Relaxed point defects in Th2Ba2SbAs3 (R-3m)

Each is one defect in a periodic cell, named by the atoms that it adds and removes. Nearby atoms may have rearranged, and its site needn't be the most stable one. Unless it was free, the lattice is the bulk crystal's, which may come from another functional.

One As vacancy (As23Ba16Sb8Th16, charge +3), relaxed in r2SCAN+rVV10:
63
Lattice="-8.9557 -5.1706 7.6442 0 10.3412 7.6442 -8.9557 5.1706 -7.6442" pbc="T T T"
Ba -8.987 2.571 -3.801
Sb -8.955 5.231 -1.736
As -15.663 1.299 -1.583
As -11.203 1.3 -1.614
As -6.707 1.313 -1.612
As -2.24 1.299 -1.609
As -13.431 5.166 -1.581
As -4.463 5.22 -1.583
As -11.138 9.021 -1.578
As -8.898 12.898 -1.57
Th -13.39 0.036 -0.037
Th -11.203 3.826 -0.037
Th -6.718 3.879 -0.012
Th -9.185 7.633 0.17
As -6.729 6.531 1.5
As -8.957 2.603 1.567
Sb -4.478 2.596 1.72
As -11.255 6.415 1.656
Sb -8.908 10.314 1.675
Sb -13.442 2.591 1.769
Ba -15.676 1.201 3.746
Ba -13.357 5.221 3.749
Ba -13.398 -2.589 3.846
Ba -11.175 1.283 3.81
Ba -6.716 1.272 3.798
Ba -2.264 1.282 3.815
Ba -8.933 5.146 3.845
Ba -4.495 5.146 3.844
Ba -6.711 9.046 3.816
Ba -11.196 9.085 3.842
Sb -8.953 0.002 5.912
Sb -13.481 7.729 5.908
Sb -4.465 7.751 5.889
As -6.72 3.878 6.035
As -8.963 7.745 6.034
As -11.229 3.85 6.056
Th -8.99 -5.13 7.621
Th -11.178 -1.342 7.617
Th -6.71 -1.296 7.63
Th -8.902 2.599 7.619
Th -4.531 2.597 7.622
Th -11.193 6.469 7.633
Th -6.716 6.478 7.64
Th -2.241 6.466 7.647
Th -8.936 10.333 7.638
Th -4.491 10.335 7.64
Th -13.222 2.468 7.787
Th -15.674 6.721 7.816
As -13.49 5.15 9.155
As -4.471 5.171 9.22
As -11.211 9.043 9.21
As -6.71 9.044 9.22
As -2.234 9.044 9.219
As -8.945 -2.572 9.269
As -11.132 1.257 9.293
As -6.723 1.281 9.265
As -15.661 9.123 9.298
Sb -8.964 5.167 9.365
Ba -9.022 0.04 11.394
Ba -8.941 7.768 11.443
Ba -4.496 7.77 11.441
Ba -11.179 3.907 11.489
Ba -6.718 3.907 11.46

One Sb vacancy (As24Ba16Sb7Th16, charge +3), relaxed in r2SCAN+rVV10:
63
Lattice="-8.9557 -5.1706 7.6442 0 10.3412 7.6442 -8.9557 5.1706 -7.6442" pbc="T T T"
Ba -8.955 2.639 -3.8
Ba -11.15 6.437 -3.796
Ba -6.76 6.435 -3.795
As -15.666 1.299 -1.576
As -2.242 1.299 -1.578
As -11.197 1.371 -1.597
As -6.712 1.372 -1.595
As -13.369 5.142 -1.598
As -4.538 5.142 -1.598
As -11.128 9.018 -1.591
As -6.779 9.015 -1.593
As -8.954 12.926 -1.576
Th -11.307 3.82 0.077
Th -6.603 3.822 0.075
Th -8.954 7.877 0.078
As -8.954 2.666 1.496
As -11.131 6.427 1.509
As -6.776 6.428 1.512
Sb -13.481 2.556 1.784
Sb -4.428 2.556 1.781
Sb -8.954 10.396 1.777
Ba -11.188 1.283 3.826
Ba -6.719 1.282 3.827
Ba -13.443 5.179 3.828
Ba -8.954 5.173 3.824
Ba -4.463 5.179 3.827
Ba -11.207 9.057 3.827
Ba -6.702 9.059 3.827
Sb -8.954 -0.007 5.893
Sb -13.44 7.762 5.892
Sb -4.469 7.762 5.89
As -11.196 3.879 6.03
As -6.711 3.88 6.029
As -8.954 7.769 6.029
Th -11.164 -1.292 7.636
Th -6.744 -1.292 7.637
Th -13.423 2.595 7.637
Th -8.954 2.589 7.626
Th -4.489 2.595 7.636
Th -15.657 6.485 7.631
Th -11.189 6.466 7.624
Th -6.719 6.466 7.625
Th -2.252 6.484 7.629
Th -13.443 10.321 7.632
Th -8.955 10.335 7.635
Th -4.465 10.32 7.63
As -11.198 1.282 9.211
As -6.709 1.282 9.213
As -13.443 5.174 9.21
As -4.465 5.174 9.21
As -11.199 9.06 9.21
As -6.71 9.061 9.209
As -8.955 -2.591 9.285
As -15.678 9.052 9.286
As -2.232 9.054 9.287
Sb -8.954 5.171 9.361
Ba -11.189 3.883 11.45
Ba -8.954 0.04 11.455
Ba -6.72 3.883 11.45
Ba -13.399 7.741 11.454
Ba -4.511 7.741 11.454
Ba -8.954 7.751 11.451
Th -8.955 5.173 15.282

One Sb vacancy (As24Ba16Sb7Th16, charge +1), relaxed in r2SCAN+rVV10:
63
Lattice="-8.9557 -5.1706 7.6442 0 10.3412 7.6442 -8.9557 5.1706 -7.6442" pbc="T T T"
Ba -8.954 2.658 -3.763
Ba -11.118 6.435 -3.764
Ba -6.79 6.436 -3.765
As -15.664 1.302 -1.587
As -11.195 1.329 -1.592
As -6.713 1.33 -1.591
As -2.244 1.301 -1.587
As -13.39 5.159 -1.612
As -4.519 5.158 -1.612
As -11.148 9.038 -1.6
As -6.759 9.037 -1.6
As -8.954 12.926 -1.586
Th -13.438 0.005 0.006
Th -4.47 0.005 0.006
Th -15.673 3.876 0.004
Th -11.177 3.879 -0.013
Th -6.732 3.879 -0.012
Th -2.236 3.877 0.004
Th -8.954 7.749 -0.021
Th -11.187 11.638 0.007
Th -6.722 11.639 0.008
As -8.955 2.62 1.541
As -11.163 6.441 1.549
As -6.745 6.442 1.549
Sb -13.434 2.595 1.743
Sb -4.475 2.596 1.741
Sb -8.954 10.33 1.756
Ba -11.203 1.291 3.821
Ba -6.704 1.291 3.822
Ba -13.441 5.171 3.818
Ba -8.954 5.175 3.815
Ba -4.467 5.171 3.818
Ba -11.193 9.055 3.823
Ba -6.716 9.055 3.824
Sb -8.954 -0.001 5.9
Sb -13.442 7.763 5.908
Sb -4.467 7.763 5.908
As -11.191 3.884 6.036
As -6.716 3.884 6.037
As -8.954 7.753 6.039
Th -8.954 -5.167 7.643
Th -13.432 2.587 7.635
Th -8.955 2.592 7.629
Th -4.477 2.587 7.634
Th -11.194 6.462 7.636
Th -6.714 6.462 7.636
Th -8.954 10.333 7.638
As -11.195 1.293 9.221
As -6.712 1.293 9.221
As -13.439 5.17 9.222
As -4.47 5.17 9.222
As -11.198 9.049 9.227
As -6.711 9.048 9.227
As -8.955 -2.577 9.257
As -15.679 9.049 9.266
As -2.23 9.051 9.267
Sb -8.954 5.17 9.373
Ba -8.954 0.035 11.451
Ba -11.192 3.885 11.46
Ba -6.717 3.885 11.461
Ba -13.419 7.75 11.458
Ba -4.489 7.75 11.459
Ba -8.955 7.752 11.463

One Sb vacancy (As24Ba16Sb7Th16, charge +2, atomic moments summing to 0.3 μB), loosely relaxed in r2SCAN+rVV10:
63
Lattice="-8.9557 -5.1706 7.6442 0 10.3412 7.6442 -8.9557 5.1706 -7.6442" pbc="T T T"
Ba -8.954 2.661 -3.773
Ba -11.12 6.428 -3.775
Ba -6.789 6.428 -3.774
As -15.664 1.301 -1.579
As -11.199 1.346 -1.594
As -6.709 1.346 -1.592
As -2.244 1.301 -1.58
As -13.381 5.151 -1.605
As -4.528 5.15 -1.605
As -11.141 9.031 -1.595
As -6.767 9.03 -1.596
As -8.954 12.926 -1.577
Th -11.234 3.854 0.017
Th -6.674 3.855 0.017
Th -8.953 7.802 0.017
As -8.954 2.642 1.518
As -11.147 6.434 1.528
As -6.761 6.433 1.529
Sb -13.45 2.582 1.76
Sb -4.458 2.582 1.758
Sb -8.954 10.353 1.763
Ba -11.194 1.288 3.823
Ba -6.713 1.287 3.823
Ba -13.44 5.179 3.824
Ba -8.955 5.173 3.818
Ba -4.467 5.177 3.824
Ba -11.202 9.052 3.826
Ba -6.707 9.053 3.826
Sb -8.954 -0.001 5.896
Sb -13.44 7.762 5.902
Sb -4.469 7.762 5.902
As -11.195 3.881 6.033
As -6.714 3.881 6.032
As -8.954 7.76 6.035
Th -8.955 -5.167 7.64
Th -11.177 -1.291 7.64
Th -6.731 -1.291 7.64
Th -13.428 2.592 7.634
Th -8.954 2.596 7.632
Th -4.483 2.592 7.634
Th -15.666 6.478 7.643
Th -11.188 6.461 7.634
Th -6.72 6.461 7.634
Th -2.242 6.478 7.642
Th -13.442 10.332 7.642
Th -8.955 10.333 7.636
Th -4.466 10.331 7.642
As -11.198 1.288 9.216
As -6.711 1.288 9.217
As -13.441 5.171 9.217
As -4.467 5.171 9.217
As -11.198 9.054 9.219
As -6.711 9.054 9.219
As -8.955 -2.579 9.268
As -15.68 9.052 9.278
As -2.228 9.052 9.279
Sb -8.955 5.171 9.372
Ba -8.955 0.041 11.453
Ba -11.187 3.885 11.456
Ba -6.722 3.886 11.455
Ba -13.408 7.744 11.455
Ba -8.954 7.748 11.457
Ba -4.502 7.744 11.455

One Th vacancy (As24Ba16Sb8Th15, charge -4), relaxed in r2SCAN+rVV10:
63
Lattice="-8.9557 -5.1706 7.6442 0 10.3412 7.6442 -8.9557 5.1706 -7.6442" pbc="T T T"
Ba -8.953 2.586 -3.824
Ba -11.192 6.431 -3.825
As -10.985 1.391 -1.663
Sb -8.934 5.194 -1.738
As -6.657 1.316 -1.602
As -2.294 1.318 -1.603
As -13.432 5.171 -1.617
As -4.475 5.179 -1.608
As -6.729 9.04 -1.596
As -11.199 9.053 -1.61
As -8.996 12.91 -1.626
Th -17.866 0.002 -0.004
Th -8.996 0 -0.002
Th -4.475 0 -0.002
Th -15.655 3.789 -0.019
Th -11.206 3.787 -0.018
Th -6.709 3.876 -0.022
Th -13.43 7.728 0.023
Th -8.953 7.756 -0.003
Th -11.197 11.638 0.016
As -8.911 2.604 1.621
As -11.176 6.476 1.592
As -6.708 6.46 1.606
Sb -13.431 2.541 1.675
Sb -8.972 10.32 1.732
As -6.922 14.123 1.658
Sb -4.476 2.589 1.75
Ba -13.433 -2.498 3.704
Ba -15.652 1.253 3.727
Ba -11.212 1.255 3.729
Ba -8.953 -2.584 3.82
Ba -6.715 1.26 3.819
Ba -17.891 5.17 3.82
Ba -13.431 5.173 3.82
Ba -8.972 5.171 3.821
Ba -4.475 5.17 3.819
Ba -6.714 9.083 3.82
Ba -15.65 9.088 3.911
Ba -11.212 9.089 3.912
Ba -13.43 12.84 3.935
Sb -8.974 0.023 5.906
Sb -4.476 7.751 5.889
As -6.921 -3.78 5.982
As -11.177 3.868 6.049
As -6.708 3.883 6.034
As -8.91 7.741 6.017
Sb -13.432 7.806 5.967
Th -11.197 -1.296 7.623
Th -13.432 2.614 7.617
Th -8.953 2.586 7.642
Th -6.711 6.467 7.661
Th -15.655 6.555 7.657
Th -11.207 6.555 7.657
As -11.199 1.29 9.249
As -6.73 1.304 9.235
As -4.476 5.164 9.247
As -6.658 9.026 9.242
As -2.294 9.026 9.242
As -8.997 -2.568 9.265
As -13.43 5.172 9.256
As -10.985 8.952 9.302
Sb -8.934 5.149 9.378
Ba -11.192 3.912 11.465

One Th vacancy (As24Ba16Sb8Th15, charge -2, atomic moments summing to 1 μB), relaxed in r2SCAN+rVV10:
63
Lattice="-8.9557 -5.1706 7.6442 0 10.3412 7.6442 -8.9557 5.1706 -7.6442" pbc="T T T"
Ba -8.952 2.586 -3.824
Ba -11.196 6.448 -3.823
Ba -13.429 2.535 -3.735
As -10.995 1.411 -1.665
Sb -8.937 5.191 -1.75
As -6.669 1.308 -1.605
As -2.281 1.309 -1.606
As -13.431 5.183 -1.6
As -4.475 5.17 -1.619
As -6.727 9.037 -1.612
As -11.194 9.055 -1.598
As -8.986 12.911 -1.613
Th -8.944 0.001 -0.003
Th -15.671 3.851 -0.003
Th -11.192 3.851 -0.001
Th -6.707 3.882 -0.02
Th -13.432 7.75 0.018
Th -8.953 7.756 -0.002
Th -11.201 11.633 0.014
Sb -13.432 2.491 1.62
As -8.92 2.602 1.609
As -11.18 6.479 1.606
As -6.712 6.458 1.595
Sb -4.476 2.591 1.742
Sb -8.972 10.323 1.744
As -6.911 14.103 1.66
Ba -15.653 1.273 3.745
Ba -11.209 1.273 3.743
Ba -8.953 -2.585 3.82
Ba -6.711 1.276 3.822
Ba -13.43 5.172 3.82
Ba -8.953 5.171 3.82
Ba -4.475 5.171 3.82
Ba -6.712 9.066 3.816
Ba -15.654 9.07 3.895
Ba -11.209 9.07 3.896
Sb -8.972 0.021 5.894
Sb -4.477 7.752 5.896
As -6.911 -3.761 5.98
As -11.18 3.865 6.034
As -6.713 3.885 6.045
As -8.92 7.741 6.03
Sb -13.432 7.855 6.023
Th -11.198 -1.29 7.625
Th -13.431 2.593 7.62
Th -8.953 2.586 7.642
Th -15.67 6.491 7.642
Th -11.191 6.492 7.641
Th -4.475 10.341 7.642
Th -0.007 10.342 7.641
Th -6.708 6.461 7.66
As -11.195 1.288 9.238
As -13.431 5.159 9.24
As -6.671 9.034 9.245
As -2.281 9.035 9.245
As -8.986 -2.57 9.254
As -6.727 1.307 9.251
As -4.475 5.172 9.258
As -10.994 8.933 9.304
Sb -8.937 5.151 9.389
Ba -13.433 7.807 11.374
Ba -8.955 0 11.463
Ba -11.195 3.895 11.463

One Th vacancy (As24Ba16Sb8Th15, charge -3, atomic moments summing to 0.5 μB), relaxed in r2SCAN+rVV10:
63
Lattice="-8.9557 -5.1706 7.6442 0 10.3412 7.6442 -8.9557 5.1706 -7.6442" pbc="T T T"
Ba -8.953 2.585 -3.824
Ba -11.195 6.44 -3.828
As -10.996 1.402 -1.664
Sb -8.927 5.201 -1.75
As -6.663 1.311 -1.598
As -2.284 1.312 -1.599
As -13.431 5.173 -1.614
As -4.475 5.179 -1.613
As -6.726 9.048 -1.603
As -11.196 9.052 -1.604
As -8.988 12.909 -1.616
Th -17.879 -0.001 0.001
Th -4.475 0 -0.002
Th -15.676 3.819 -0.03
Th -11.185 3.813 -0.034
Th -6.707 3.879 -0.021
Th -13.43 7.734 0.017
Th -8.953 7.756 -0.002
Th -11.201 11.635 0.016
Sb -13.433 2.521 1.639
As -8.918 2.603 1.612
As -11.182 6.467 1.597
As -6.709 6.461 1.6
Sb -4.476 2.592 1.745
Sb -8.981 10.313 1.743
As -6.913 14.112 1.659
Ba -13.436 -2.513 3.72
Ba -15.655 1.261 3.736
Ba -11.209 1.266 3.737
Ba -8.953 -2.585 3.82
Ba -6.712 1.268 3.816
Ba -17.903 5.172 3.82
Ba -13.431 5.172 3.821
Ba -8.961 5.171 3.818
Ba -4.475 5.17 3.82
Ba -6.714 9.074 3.822
Ba -15.655 9.078 3.902
Ba -11.206 9.082 3.904
Ba -13.427 12.856 3.918
Sb -8.981 0.029 5.894
Sb -4.477 7.751 5.893
As -6.909 -3.764 5.979
As -11.181 3.873 6.041
As -6.711 3.882 6.04
As -8.918 7.738 6.026
Sb -13.429 7.826 6.002
Th -11.199 -1.294 7.624
Th -13.433 2.609 7.62
Th -8.953 2.585 7.643
Th -8.984 10.345 7.636
Th -15.675 6.529 7.675
Th -11.187 6.524 7.669
Th -6.706 6.465 7.66
As -11.198 1.291 9.243
As -6.725 1.299 9.243
As -6.669 9.032 9.238
As -2.286 9.031 9.238
As -8.988 -2.567 9.258
As -13.43 5.168 9.255
As -4.475 5.163 9.253
As -10.997 8.937 9.305
Sb -8.926 5.143 9.389
Ba -11.193 3.904 11.469

One Th vacancy (As24Ba16Sb8Th15, charge -1, atomic moments summing to 0.5 μB), relaxed in r2SCAN+rVV10:
63
Lattice="-8.9557 -5.1706 7.6442 0 10.3412 7.6442 -8.9557 5.1706 -7.6442" pbc="T T T"
Ba -8.953 2.586 -3.824
Ba -13.428 2.554 -3.746
Sb -8.923 5.2 -1.766
As -10.997 1.43 -1.664
As -6.673 1.303 -1.604
As -2.273 1.303 -1.604
As -13.431 5.191 -1.595
As -4.474 5.169 -1.629
As -6.722 9.04 -1.622
As -11.192 9.056 -1.59
As -8.979 12.909 -1.603
Th -0.028 -0.001 0.002
Th -11.17 3.882 -0.016
Th -6.701 3.884 -0.021
Th -13.432 7.758 0.015
Th -8.953 7.756 -0.002
Th -11.206 11.631 0.015
Th -6.735 11.631 0.011
Sb -13.433 2.446 1.543
As -8.927 2.603 1.598
As -11.185 6.475 1.616
As -6.715 6.457 1.587
Sb -4.476 2.591 1.736
As -6.91 14.084 1.658
Sb -8.983 10.314 1.759
Ba -15.651 1.279 3.74
Ba -11.211 1.28 3.737
Ba -8.954 -2.585 3.82
Ba -6.709 1.286 3.819
Ba -2.243 1.289 3.82
Ba -13.431 5.174 3.822
Ba -8.943 5.17 3.818
Ba -4.475 5.17 3.82
Ba -0.01 5.171 3.821
Ba -6.709 9.055 3.819
Ba -15.651 9.064 3.901
Ba -11.211 9.064 3.9
Sb -8.984 0.029 5.878
Sb -4.477 7.75 5.901
As -6.91 -3.736 5.981
As -11.186 3.865 6.021
As -8.928 7.738 6.037
As -6.715 3.886 6.053
Sb -13.429 7.909 6.103
Th -11.202 -1.288 7.625
Th -6.737 -1.284 7.632
Th -13.432 2.584 7.623
Th -8.953 2.585 7.642
Th -8.923 10.344 7.636
Th -4.475 10.34 7.642
Th -11.171 6.457 7.651
Th -6.703 6.461 7.66
As -8.979 -2.567 9.246
As -11.192 1.287 9.231
As -13.431 5.15 9.234
As -6.68 9.04 9.244
As -2.276 9.039 9.245
As -6.721 1.307 9.264
As -4.476 5.172 9.268
As -10.997 8.908 9.302
Sb -8.924 5.144 9.404
Ba -13.435 7.787 11.385
Ba -11.197 3.885 11.466

One interstitial As atom (As25Ba16Sb8Th16, charge -1), loosely relaxed in r2SCAN+rVV10:
65
Lattice="-8.9557 -5.1706 7.6442 0 10.3412 7.6442 -8.9557 5.1706 -7.6442" pbc="T T T"
Ba -11.174 6.425 -3.834
Sb -8.931 5.171 -1.74
As -6.778 9.117 -1.684
As -15.675 1.307 -1.609
As -11.192 1.307 -1.61
As -6.688 1.3 -1.603
As -2.267 1.304 -1.603
As -13.434 5.175 -1.608
As -4.477 5.174 -1.645
As -8.995 12.942 -1.609
As -11.13 9.012 -1.481
Th -11.178 3.885 -0.005
Th -6.694 3.861 -0.01
Th -2.265 3.859 -0.012
Th -8.925 7.764 -0.007
Th -11.182 11.62 0.045
Th -13.433 7.717 0.078
As -8.942 2.586 1.575
As -11.179 6.429 1.607
As -6.907 6.419 1.628
Sb -4.479 2.542 1.738
Sb -13.434 2.592 1.723
Sb -8.906 10.345 1.757
As -4.452 6.943 2.294
Ba -8.977 -2.585 3.82
Ba -15.688 1.298 3.785
Ba -11.179 1.299 3.784
Ba -6.738 1.252 3.811
Ba -13.432 5.207 3.77
Ba -8.934 5.163 3.833
Ba -0.02 5.166 3.837
Ba -11.146 9.038 3.816
Ba -6.602 9.017 3.778
Ba -2.346 9.026 3.784
Ba -13.434 12.917 3.827
Ba -8.932 12.924 3.821
Ba -4.48 4.753 4.209
Sb -8.983 0.002 5.907
Sb -13.434 7.791 5.852
As -11.135 3.948 5.962
Sb -4.476 7.684 5.991
As -8.914 7.772 6.032
As -6.779 3.843 6.162
Th -13.436 2.718 7.392
Th -6.735 -1.285 7.639
Th -8.982 2.599 7.633
Th -15.679 6.507 7.604
Th -11.187 6.508 7.602
Th -8.941 10.339 7.623
Th -4.477 10.302 7.624
Th -0.014 10.342 7.624
Th -13.433 10.354 7.618
Th -6.727 6.451 7.688
As -13.432 5.366 9.132
As -8.971 -2.583 9.221
As -15.675 9.077 9.222
As -11.193 9.078 9.224
As -10.997 1.255 9.274
As -6.734 1.26 9.252
As -4.478 5.155 9.281
As -6.723 9.047 9.257
As -2.231 9.045 9.257
Sb -9.003 5.179 9.4
Ba -13.435 7.768 11.422
Ba -6.765 3.869 11.459

One interstitial Sb atom (As24Ba16Sb9Th16, charge +1), loosely relaxed in r2SCAN+rVV10:
65
Lattice="-8.9557 -5.1706 7.6442 0 10.3412 7.6442 -8.9557 5.1706 -7.6442" pbc="T T T"
Ba -8.998 2.609 -3.825
Ba -4.505 2.656 -3.785
Sb -8.965 5.21 -1.76
As -15.712 1.308 -1.633
As -11.217 1.307 -1.641
As -6.746 1.356 -1.578
As -2.283 1.353 -1.582
As -13.467 5.203 -1.629
As -11.203 9.058 -1.557
Sb -6.756 9.06 -1.635
As -8.963 12.937 -1.555
As -4.511 5.181 -1.514
Th -11.232 3.885 -0.064
Th -4.516 0.034 0.012
Th -0.05 0.035 -0.021
Th -6.786 3.911 0.04
Th -2.24 3.903 0.032
Th -9.072 7.704 0.096
Th -6.731 11.755 0.101
Th -4.506 7.736 0.521
Sb -13.468 2.601 1.614
As -8.993 2.606 1.564
As -11.25 6.45 1.58
Sb -4.511 2.633 1.737
Sb -8.967 10.343 1.737
As -6.848 6.429 1.764
Ba -11.148 1.256 3.63
Ba -13.452 5.275 3.635
Ba -15.748 1.255 3.658
Ba -8.983 -2.572 3.81
Ba -4.514 -2.563 3.791
Ba -6.745 1.312 3.813
Ba -2.271 1.323 3.817
Ba -0.059 5.206 3.806
Ba -11.235 9.074 3.821
Ba -4.525 5.137 3.922
Ba -9.032 5.154 3.855
Ba -6.795 9.093 3.918
Ba -2.236 9.104 3.922
As -13.351 2.585 5.447
Sb -9.016 0.034 5.873
Sb -13.471 7.739 5.887
Sb -4.511 7.775 5.924
As -11.202 3.892 6.098
As -6.794 3.893 6.067
As -9.025 7.748 6.071
Th -6.755 -1.272 7.582
Th -4.534 2.614 7.617
Th -8.976 10.348 7.613
Th -13.458 10.369 7.573
Th -8.978 2.57 7.678
Th -11.261 6.501 7.686
Th -6.768 6.476 7.655
Th -2.266 6.481 7.661
As -8.983 -2.552 9.216
As -6.767 1.293 9.211
As -4.519 5.186 9.236
As -15.694 9.101 9.226
As -11.238 9.06 9.206
As -6.751 9.066 9.232
As -2.277 9.073 9.236
As -11.152 1.261 9.389
Sb -9.018 5.168 9.384
As -13.473 5.275 9.389
Ba -6.755 3.893 11.459

One interstitial Sb atom (As24Ba16Sb9Th16, charge +3), relaxed in r2SCAN+rVV10:
65
Lattice="-8.9557 -5.1706 7.6442 0 10.3412 7.6442 -8.9557 5.1706 -7.6442" pbc="T T T"
Ba -9.014 2.606 -3.836
Ba -4.504 2.685 -3.781
Sb -8.968 5.212 -1.764
As -15.715 1.311 -1.643
As -11.219 1.308 -1.646
As -6.74 1.392 -1.58
As -2.285 1.384 -1.582
As -13.469 5.203 -1.638
As -11.179 9.037 -1.556
Sb -6.641 9.007 -1.556
As -8.945 12.916 -1.565
As -4.483 5.376 -1.472
Th -11.25 3.88 -0.078
Th -4.514 0.037 0.002
Th -0.048 0.03 -0.036
Th -6.835 3.905 0.064
Th -9.103 7.676 0.12
Th -6.725 11.799 0.117
Th -4.496 7.762 0.655
Sb -13.465 2.597 1.636
As -8.997 2.616 1.553
As -11.261 6.435 1.593
Sb -4.507 2.67 1.686
Sb -8.953 10.337 1.701
As -6.851 6.429 1.764
Ba -15.791 1.25 3.63
Ba -11.1 1.233 3.589
Ba -13.46 5.288 3.63
Ba -6.722 1.301 3.8
Ba -2.288 1.31 3.805
Ba -0.023 5.177 3.828
Ba -11.241 9.082 3.809
Ba -9.064 5.133 3.871
Ba -6.827 9.11 3.945
Ba -4.521 5.104 3.955
Ba -2.202 9.119 3.953
As -13.356 2.545 5.328
Sb -9.009 0.036 5.868
Sb -13.474 7.745 5.881
Sb -4.515 7.781 5.9
As -6.817 3.87 6.072
As -9.05 7.728 6.065
As -11.37 3.784 6.193
Th -6.733 -1.284 7.576
Th -4.53 2.61 7.611
Th -6.765 6.477 7.646
Th -13.464 10.385 7.56
Th -8.977 10.351 7.596
Th -11.134 -1.278 7.704
Th -8.94 2.53 7.708
Th -11.278 6.547 7.707
Th -2.27 6.48 7.651
As -8.971 -2.557 9.209
As -6.757 1.281 9.219
As -4.521 5.188 9.213
As -15.692 9.116 9.229
As -11.242 9.063 9.198
As -6.755 9.07 9.206
As -2.276 9.075 9.212
Sb -9.039 5.159 9.336
As -11.135 1.253 9.395
As -13.477 5.296 9.404
Ba -6.758 3.903 11.449
Ba -8.97 7.763 11.441
Ba -4.515 7.774 11.416

One interstitial Sb atom (As24Ba16Sb9Th16, charge -1), loosely relaxed in r2SCAN+rVV10:
65
Lattice="-8.9557 -5.1706 7.6442 0 10.3412 7.6442 -8.9557 5.1706 -7.6442" pbc="T T T"
Ba -13.389 2.602 -3.805
Ba -8.932 2.573 -3.792
Ba -11.133 6.409 -3.82
Ba -6.779 6.419 -3.845
As -9.095 8.326 -2.368
Sb -8.932 5.01 -1.66
As -15.613 1.313 -1.608
As -11.168 1.275 -1.587
As -6.669 1.279 -1.576
As -2.234 1.312 -1.61
As -13.383 5.157 -1.588
As -4.472 5.167 -1.576
As -11.335 9.12 -1.598
As -8.919 12.988 -1.571
Th -13.394 0.03 0.016
Th -8.919 0.005 0.035
Th -4.449 0.012 0.016
Th -15.642 3.898 -0.018
Th -6.683 3.854 0.049
Th -13.397 7.751 0.031
Th -11.138 11.681 0.032
Th -11.167 3.836 0.05
Th -4.413 7.731 0.077
Th -8.929 7.59 0.263
As -8.927 2.572 1.66
As -11.194 6.394 1.678
As -6.629 6.4 1.71
Sb -13.449 2.582 1.775
Sb -4.409 2.578 1.767
Sb -8.916 10.329 1.763
Ba -8.923 -2.557 3.825
Ba -6.65 1.308 3.847
Ba -13.345 5.241 3.768
Ba -4.428 5.183 3.829
Ba -15.608 9.097 3.842
Ba -13.409 -2.554 3.858
Ba -11.213 1.318 3.858
Ba -8.916 5.141 3.902
Ba -11.156 9.063 3.871
Ba -6.678 9.055 3.864
Sb -8.927 0.038 5.886
Sb -15.537 3.958 5.922
Sb -13.407 7.771 5.938
Sb -4.433 7.764 5.932
As -11.156 3.914 6.075
As -6.673 3.914 6.054
As -8.921 7.755 6.076
Th -8.932 -5.102 7.648
Th -11.16 -1.277 7.628
Th -8.912 2.633 7.606
Th -11.166 6.465 7.662
Th -6.671 6.464 7.662
Th -15.649 6.591 7.736
As -8.929 -2.534 9.135
As -11.171 1.319 9.188
As -6.644 1.334 9.172
As -2.195 9.049 9.244
As -13.425 5.191 9.262
As -4.418 5.183 9.252
As -6.669 9.046 9.261
As -15.649 9.092 9.268
As -11.174 9.052 9.262
Sb -8.918 5.173 9.418
Ba -8.905 0.402 11.236
Ba -11.183 3.928 11.489

One interstitial Sb atom (As24Ba16Sb9Th16, charge +2, atomic moments summing to 0.5 μB), loosely relaxed in r2SCAN+rVV10:
65
Lattice="-8.9557 -5.1706 7.6442 0 10.3412 7.6442 -8.9557 5.1706 -7.6442" pbc="T T T"
Ba -9.006 2.61 -3.83
Ba -4.503 2.669 -3.786
Sb -8.965 5.214 -1.759
As -15.715 1.309 -1.639
As -11.218 1.307 -1.644
As -6.742 1.376 -1.58
As -2.284 1.371 -1.58
As -13.469 5.204 -1.636
Sb -6.716 9.037 -1.6
As -11.196 9.05 -1.556
As -8.957 12.927 -1.56
As -4.495 5.274 -1.504
Th -11.243 3.883 -0.072
Th -4.515 0.036 0.008
Th -0.048 0.031 -0.027
Th -6.81 3.908 0.054
Th -9.092 7.696 0.111
Th -6.732 11.775 0.109
Th -4.502 7.756 0.573
Sb -13.464 2.597 1.624
As -8.995 2.614 1.556
As -11.257 6.44 1.589
Sb -4.508 2.651 1.711
Sb -8.965 10.344 1.726
As -6.848 6.431 1.759
Ba -11.12 1.244 3.606
Ba -15.768 1.255 3.643
Ba -13.454 5.268 3.641
Ba -8.977 -2.573 3.804
Ba -6.735 1.309 3.806
Ba -2.278 1.318 3.812
Ba -0.047 5.194 3.816
Ba -11.24 9.077 3.816
Ba -9.046 5.143 3.864
Ba -4.523 5.123 3.937
Ba -6.812 9.102 3.929
Ba -2.219 9.112 3.936
As -13.351 2.547 5.402
Sb -9.013 0.036 5.874
Sb -13.471 7.737 5.887
Sb -4.514 7.779 5.913
As -11.272 3.837 6.134
As -6.803 3.882 6.072
As -9.036 7.738 6.068
Th -6.74 -1.28 7.581
Th -4.53 2.61 7.619
Th -13.463 10.377 7.566
Th -8.977 10.35 7.604
Th -11.163 -1.272 7.693
Th -8.958 2.553 7.695
Th -11.264 6.518 7.697
Th -6.765 6.478 7.654
Th -2.27 6.481 7.659
As -8.977 -2.554 9.212
As -6.761 1.286 9.216
As -4.521 5.187 9.226
As -15.692 9.108 9.229
As -11.24 9.058 9.199
As -6.754 9.071 9.219
As -2.277 9.076 9.225
As -11.148 1.261 9.387
Sb -9.022 5.165 9.365
As -13.475 5.286 9.393
Ba -4.515 7.776 11.426
Ba -6.754 3.894 11.456
